Relaxed structures from a DFT study of gaseous GaHMe; name: hydrido(methyl)gallium

They can include metastable forms and fragments. An ion may have rearranged or come apart. Learned potentials proposed many of the starting structures.

The neutral form of GaHMe (1 C, 1 Ga and 4 H atoms, doublet), relaxed in ωB97X-D3(BJ):
6
pbc="F F F"
Ga -0.636 0.609 -1.096
H -1.03 2.107 -0.705
C 0.285 -0.531 0.245
H -0.348 -0.61 1.135
H 0.509 -1.532 -0.122
H 1.219 -0.042 0.542

The cation of GaHMe (1 C, 1 Ga and 4 H atoms, charge +1, singlet), relaxed in ωB97X-D3(BJ):
6
pbc="F F F"
Ga -0.537 0.911 -0.554
H -1.229 2.069 -1.264
C 0.319 -0.538 0.328
H -0.257 -0.814 1.215
H 0.378 -1.392 -0.351
H 1.326 -0.236 0.626

The anion of GaHMe (1 C, 1 Ga and 4 H atoms, charge -1, singlet), relaxed in ωB97X-D3(BJ):
6
pbc="F F F"
Ga -0.657 0.495 -1.368
H -0.955 1.943 -0.495
C 0.273 -0.485 0.231
H -0.41 -0.537 1.091
H 0.594 -1.502 -0.019
H 1.154 0.086 0.56
